Relaxed structures from a DFT study of the 1/2⟨110⟩ 60° dislocation in Pt (Fm-3m)

They can include metastable forms and reference structures, such as a clean host or a free molecule. Learned potentials proposed many of the starting structures, and made any amorphous part.

A clean dipole's atoms and cell (Pt210), relaxed in PBEsol:
210
Lattice="42.2779 0 -0.6929 1.1936 27.1104 0.6847 0 0 2.7716" pbc="T T T"
Pt 24.825 0.915 -0.374
Pt 29.76 0.764 -0.288
Pt 19.885 1.143 -0.294
Pt 26.503 3.086 -0.291
Pt 40.86 10.072 -0.262
Pt 42.399 12.44 -0.334
Pt 39.261 14.585 -0.258
Pt 14.928 1.37 -0.196
Pt 28.165 5.278 -0.196
Pt 23.306 5.442 -0.234
Pt 25.012 7.633 -0.175
Pt 39.349 7.724 -0.169
Pt 36.134 9.876 -0.157
Pt 37.697 12.222 -0.209
Pt 31.405 2.975 -0.137
Pt 41.208 3.318 -0.054
Pt 33.005 5.246 -0.096
Pt 37.837 5.4 -0.082
Pt 29.8 7.505 -0.135
Pt 34.577 7.549 -0.113
Pt 31.403 9.775 -0.116
Pt 26.668 9.852 -0.118
Pt 28.279 12.092 -0.077
Pt 32.987 12.078 -0.122
Pt 29.863 14.352 -0.051
Pt 34.559 14.399 -0.137
Pt 34.723 0.793 -0.01
Pt 39.683 1.031 0.013
Pt 36.292 3.092 -0.028
Pt 23.58 12.273 -0.046
Pt 25.17 14.497 0.012
Pt 31.43 16.639 -0.036
Pt 32.964 19.006 -0.015
Pt 20.492 14.744 0.062
Pt 26.77 16.727 0.054
Pt 22.113 16.966 0.121
Pt 28.443 18.987 0.079
Pt 30.974 21.283 0.074
Pt 6.5 8.136 0.161
Pt 23.829 19.186 0.163
Pt 19.104 19.41 0.21
Pt 25.803 21.383 0.175
Pt 27.598 23.529 0.165
Pt 29.288 25.689 0.228
Pt 3.285 10.3 0.277
Pt 20.864 21.594 0.252
Pt 32.67 23.459 0.264
Pt 22.608 23.741 0.271
Pt 17.678 23.963 0.334
Pt 24.323 25.876 0.277
Pt 1.833 7.934 0.398
Pt 19.373 26.116 0.377
Pt 0.423 5.612 0.548
Pt 3.899 3.553 0.636
Pt 34.324 25.634 0.584
Pt 2.383 1.282 0.665
Pt 5.383 5.792 0.666
Pt 7.407 1.507 0.837
Pt 36.348 21.349 0.755
Pt 37.832 23.588 0.785
Pt 42.8 23.822 0.783
Pt 39.348 25.859 0.756
Pt 41.307 21.528 0.873
Pt 27.289 0.826 1.018
Pt 22.358 1.023 1.044
Pt 39.898 19.206 1.023
Pt 17.408 1.263 1.145
Pt 28.953 3.015 1.149
Pt 24.052 3.176 1.087
Pt 19.123 3.398 1.15
Pt 40.05 12.328 1.117
Pt 41.609 14.7 1.062
Pt 38.446 16.84 1.145
Pt 12.443 1.451 1.193
Pt 9.061 3.681 1.157
Pt 30.589 5.234 1.244
Pt 25.738 5.352 1.157
Pt 20.866 5.545 1.169
Pt 15.928 5.756 1.246
Pt 27.405 7.555 1.226
Pt 22.626 7.729 1.212
Pt 41.734 7.827 1.163
Pt 38.499 9.968 1.184
Pt 35.342 12.136 1.227
Pt 36.911 14.477 1.193
Pt 32.247 0.734 1.261
Pt 33.848 3.007 1.326
Pt 14.133 3.61 1.257
Pt 35.418 5.309 1.31
Pt 40.264 5.505 1.277
Pt 10.757 5.857 1.347
Pt 32.19 7.503 1.27
Pt 36.963 7.628 1.255
Pt 17.902 7.953 1.258
Pt 13.287 8.153 1.342
Pt 29.035 9.791 1.271
Pt 33.769 9.808 1.257
Pt 24.307 9.942 1.269
Pt 19.618 10.173 1.3
Pt 30.633 12.059 1.291
Pt 25.927 12.168 1.324
Pt 32.21 14.354 1.295
Pt 33.759 16.669 1.295
Pt 35.231 19.004 1.26
Pt 37.199 0.904 1.409
Pt 42.169 1.155 1.376
Pt 38.745 3.201 1.355
Pt 8.766 8.135 1.436
Pt 14.961 10.412 1.367
Pt 21.238 12.395 1.36
Pt 16.56 12.642 1.41
Pt 27.515 14.403 1.369
Pt 22.831 14.617 1.424
Pt 29.099 16.653 1.396
Pt 30.71 18.96 1.42
Pt 5.439 24.048 1.45
Pt 2.047 26.109 1.409
Pt 7.007 26.347 1.431
Pt 10.301 10.501 1.458
Pt 11.868 12.787 1.472
Pt 18.151 14.866 1.467
Pt 13.452 15.048 1.498
Pt 8.743 15.062 1.543
Pt 24.443 16.84 1.477
Pt 19.774 17.087 1.528
Pt 15.063 17.288 1.539
Pt 10.327 17.365 1.538
Pt 26.152 19.073 1.51
Pt 7.154 19.591 1.535
Pt 28.341 21.307 1.509
Pt 3.893 21.74 1.504
Pt 8.726 21.894 1.518
Pt 30.118 23.468 1.53
Pt 5.627 10.413 1.583
Pt 7.172 12.741 1.559
Pt 4.033 14.918 1.63
Pt 5.596 17.264 1.579
Pt 21.477 19.301 1.579
Pt 2.382 19.417 1.59
Pt 16.718 19.506 1.597
Pt 11.931 19.634 1.557
Pt 33.655 21.315 1.553
Pt 23.32 21.486 1.605
Pt 13.565 21.861 1.617
Pt 25.095 23.626 1.605
Pt 10.326 24.165 1.559
Pt 26.803 25.769 1.617
Pt 4.188 8.041 1.682
Pt 0.938 10.183 1.744
Pt 2.469 12.556 1.679
Pt 0.87 17.068 1.684
Pt 18.424 21.697 1.655
Pt 20.137 23.857 1.698
Pt 15.227 24.053 1.712
Pt 31.789 25.645 1.719
Pt 21.846 25.996 1.715
Pt 11.97 26.376 1.709
Pt 16.906 26.224 1.795
Pt 2.876 5.714 1.93
Pt 1.404 3.435 2.002
Pt 35.273 23.468 2.022
Pt 4.891 1.415 2.077
Pt 36.84 25.725 2.116
Pt 41.839 25.985 2.125
Pt 6.457 3.673 2.171
Pt 40.327 23.705 2.192
Pt 42.275 19.313 2.338
Pt 38.854 21.426 2.263
Pt 40.793 16.958 2.449
Pt 9.942 1.495 2.474
Pt 21.594 3.282 2.495
Pt 37.543 19.099 2.511
Pt 16.636 3.513 2.588
Pt 18.411 5.653 2.588
Pt 8.076 5.825 2.64
Pt 20.254 7.838 2.614
Pt 36.104 16.728 2.61
Pt 11.613 3.671 2.663
Pt 13.39 5.832 2.684
Pt 15.579 8.066 2.683
Pt 21.957 10.052 2.665
Pt 17.288 10.299 2.716
Pt 11.021 8.18 2.773
Pt 12.631 10.486 2.796
Pt 18.9 12.522 2.769
Pt 14.216 12.736 2.824
Pt 2.986 23.939 2.839
Pt 4.532 26.236 2.785
Pt 7.972 10.471 2.898
Pt 9.521 12.786 2.898
Pt 15.804 14.972 2.869
Pt 11.098 15.081 2.902
Pt 17.424 17.197 2.924
Pt 7.961 17.332 2.937
Pt 12.696 17.348 2.922
Pt 4.768 19.512 2.938
Pt 9.541 19.637 2.923
Pt 1.466 21.635 2.917
Pt 6.312 21.831 2.884
Pt 11.141 21.906 2.949
Pt 7.882 24.133 2.867
Pt 9.484 26.406 2.932
Pt 4.819 12.664 3.001
Pt 6.388 15.004 2.966
Pt 3.232 17.173 3.01
Pt 14.325 19.584 2.967
Pt 15.993 21.787 3.036
Pt 12.778 24.125 3.044
Pt 1.68 14.813 3.077
Pt 14.441 26.313 3.175

A clean dipole's atoms and cell (Pt210), relaxed in PBEsol:
210
Lattice="42.2351 0 -0.6929 1.2499 27.1354 0.7177 0 0 2.7716" pbc="T T T"
Pt 25.166 0.864 -0.368
Pt 41.154 10.144 -0.295
Pt 30.115 0.741 -0.162
Pt 26.84 3.042 -0.245
Pt 28.49 5.253 -0.153
Pt 23.638 5.395 -0.227
Pt 25.33 7.592 -0.161
Pt 39.656 7.796 -0.194
Pt 36.432 9.944 -0.179
Pt 37.989 12.297 -0.238
Pt 34.851 14.457 -0.165
Pt 31.731 3.003 -0.085
Pt 41.542 3.386 -0.069
Pt 33.319 5.297 -0.085
Pt 38.16 5.475 -0.099
Pt 30.109 7.512 -0.119
Pt 34.882 7.61 -0.121
Pt 26.974 9.824 -0.112
Pt 31.703 9.807 -0.12
Pt 28.576 12.084 -0.084
Pt 33.281 12.125 -0.14
Pt 23.881 12.226 -0.052
Pt 30.154 14.367 -0.07
Pt 31.705 16.67 -0.062
Pt 35.062 0.878 -0.003
Pt 40.018 1.105 -0.011
Pt 36.622 3.172 -0.04
Pt 25.466 14.458 -0.001
Pt 27.051 16.701 0.035
Pt 6.811 8.172 0.123
Pt 22.402 16.92 0.111
Pt 28.677 18.99 0.064
Pt 3.613 10.364 0.243
Pt 24.112 19.148 0.152
Pt 31.541 21.322 0.16
Pt 26.236 21.364 0.157
Pt 21.244 21.57 0.246
Pt 29.708 25.679 0.342
Pt 2.173 7.996 0.36
Pt 0.794 5.675 0.538
Pt 33.164 23.483 0.591
Pt 2.745 1.328 0.666
Pt 4.271 3.591 0.66
Pt 5.772 5.818 0.742
Pt 34.746 25.73 0.715
Pt 38.22 23.685 0.811
Pt 43.152 23.896 0.784
Pt 39.737 25.961 0.758
Pt 7.766 1.52 0.866
Pt 36.744 21.413 0.867
Pt 41.642 21.599 0.862
Pt 22.7 0.967 1.019
Pt 41.893 14.773 1.033
Pt 40.193 19.28 0.988
Pt 27.635 0.784 1.083
Pt 17.75 1.214 1.108
Pt 24.389 3.127 1.096
Pt 19.467 3.346 1.122
Pt 42.039 7.896 1.132
Pt 40.338 12.403 1.087
Pt 38.726 16.924 1.104
Pt 12.785 1.432 1.168
Pt 29.289 2.99 1.226
Pt 14.485 3.581 1.225
Pt 9.425 3.699 1.163
Pt 26.067 5.31 1.185
Pt 21.202 5.495 1.159
Pt 16.28 5.719 1.22
Pt 27.72 7.53 1.247
Pt 22.944 7.682 1.214
Pt 37.27 7.698 1.237
Pt 18.213 7.907 1.241
Pt 34.068 9.862 1.244
Pt 38.795 10.041 1.155
Pt 35.636 12.2 1.202
Pt 37.2 14.555 1.161
Pt 35.482 19.079 1.178
Pt 32.588 0.782 1.339
Pt 34.173 3.074 1.339
Pt 39.08 3.28 1.336
Pt 30.906 5.249 1.277
Pt 35.736 5.378 1.303
Pt 40.59 5.576 1.258
Pt 11.151 5.862 1.32
Pt 32.496 7.543 1.274
Pt 13.589 8.132 1.318
Pt 29.338 9.791 1.274
Pt 24.613 9.898 1.272
Pt 19.923 10.124 1.291
Pt 15.271 10.381 1.35
Pt 26.227 12.135 1.319
Pt 30.928 12.083 1.278
Pt 32.5 14.393 1.272
Pt 34.045 16.713 1.258
Pt 37.541 0.992 1.386
Pt 9.069 8.163 1.41
Pt 10.619 10.514 1.437
Pt 21.541 12.346 1.352
Pt 16.87 12.608 1.4
Pt 27.809 14.387 1.353
Pt 23.127 14.568 1.413
Pt 29.378 16.662 1.376
Pt 30.928 19.012 1.403
Pt 2.456 26.183 1.426
Pt 7.497 12.783 1.541
Pt 12.187 12.789 1.46
Pt 18.456 14.83 1.461
Pt 13.77 15.041 1.494
Pt 9.069 15.093 1.534
Pt 24.726 16.794 1.463
Pt 20.074 17.052 1.522
Pt 15.383 17.278 1.54
Pt 10.659 17.385 1.539
Pt 26.408 19.044 1.495
Pt 7.501 19.632 1.538
Pt 28.846 21.314 1.492
Pt 4.261 21.797 1.509
Pt 9.091 21.927 1.536
Pt 5.824 24.102 1.474
Pt 7.408 26.394 1.474
Pt 4.515 8.097 1.634
Pt 5.952 10.463 1.555
Pt 4.361 14.976 1.61
Pt 5.929 17.314 1.569
Pt 21.784 19.269 1.572
Pt 2.727 19.477 1.576
Pt 17.053 19.494 1.599
Pt 12.277 19.646 1.566
Pt 23.716 21.457 1.593
Pt 13.93 21.866 1.627
Pt 30.572 23.477 1.649
Pt 25.511 23.595 1.588
Pt 10.708 24.186 1.586
Pt 27.212 25.744 1.644
Pt 1.271 10.251 1.709
Pt 2.797 12.62 1.652
Pt 1.202 17.135 1.658
Pt 18.795 21.681 1.654
Pt 20.53 23.83 1.69
Pt 15.608 24.049 1.716
Pt 22.247 25.962 1.704
Pt 12.361 26.392 1.73
Pt 17.297 26.209 1.794
Pt 3.252 5.762 1.945
Pt 32.231 25.656 1.946
Pt 1.777 3.491 2.001
Pt 0.259 1.214 2.054
Pt 5.251 1.446 2.097
Pt 34.224 21.358 2.07
Pt 37.252 25.848 2.147
Pt 42.213 26.071 2.13
Pt 6.833 3.692 2.221
Pt 35.725 23.584 2.152
Pt 40.69 23.789 2.188
Pt 42.576 19.38 2.314
Pt 39.203 21.501 2.275
Pt 20.228 1.087 2.442
Pt 42.686 12.511 2.408
Pt 41.078 17.032 2.415
Pt 15.269 1.334 2.543
Pt 10.289 1.496 2.47
Pt 21.933 3.229 2.48
Pt 39.546 14.665 2.483
Pt 37.824 19.179 2.452
Pt 16.985 3.468 2.556
Pt 11.969 3.663 2.64
Pt 18.753 5.606 2.567
Pt 20.569 7.789 2.605
Pt 36.383 16.811 2.57
Pt 13.76 5.812 2.655
Pt 8.456 5.854 2.653
Pt 15.885 8.028 2.661
Pt 11.32 8.186 2.748
Pt 22.262 10.002 2.662
Pt 17.595 10.256 2.702
Pt 33.186 19.003 2.69
Pt 12.946 10.475 2.777
Pt 19.205 12.478 2.76
Pt 14.531 12.718 2.814
Pt 20.792 14.698 2.824
Pt 4.935 26.298 2.815
Pt 8.292 10.505 2.874
Pt 9.843 12.809 2.883
Pt 16.116 14.95 2.864
Pt 11.421 15.092 2.897
Pt 17.735 17.174 2.922
Pt 8.294 17.369 2.933
Pt 13.023 17.352 2.925
Pt 5.114 19.565 2.934
Pt 9.888 19.663 2.932
Pt 1.837 21.701 2.911
Pt 6.678 21.878 2.898
Pt 28.028 23.513 2.944
Pt 3.375 24.003 2.852
Pt 8.266 24.172 2.897
Pt 5.146 12.719 2.977
Pt 6.716 15.051 2.952
Pt 3.565 17.232 2.991
Pt 19.428 19.387 2.979
Pt 14.667 19.584 2.973
Pt 16.359 21.781 3.04
Pt 11.507 21.922 2.965
Pt 23.012 23.708 3.028
Pt 24.728 25.842 3.042
Pt 9.882 26.435 2.974
Pt 2.008 14.878 3.051
Pt 18.063 23.947 3.104
Pt 13.157 24.133 3.058
Pt 19.769 26.089 3.143
Pt 14.83 26.312 3.18
